Relaxed structures: MoSTe on PtSTe

In the stack, the two sheets are strained by up to about 3% to share a cell.

The stack (Mo4Pt3S7Te7), relaxed in r2SCAN+rVV10:
21
Lattice="6.6071 0 0 -3.3035 5.7219 0 0 0 23.9632" pbc="T T F"
S -1.099 1.907 7.029
S 2.201 3.816 7.029
S -1.103 5.721 7.03
Pt 6.607 0 8.219
Pt 3.304 1.907 8.21
Pt 0 3.815 8.217
Te 4.4 0.005 9.622
Te 1.108 1.908 9.617
Te 4.403 3.81 9.623
Te 0.305 2.079 13.587
Te 3.612 2.076 13.577
Te -1.339 4.942 13.581
Te 1.965 4.935 13.583
Mo 0.311 0.17 15.497
Mo 3.615 0.17 15.494
Mo -1.344 3.033 15.496
Mo 1.962 3.03 15.496
S 0.309 2.077 16.982
S 3.614 2.076 16.981
S -1.34 4.939 16.981
S 1.962 4.937 16.982
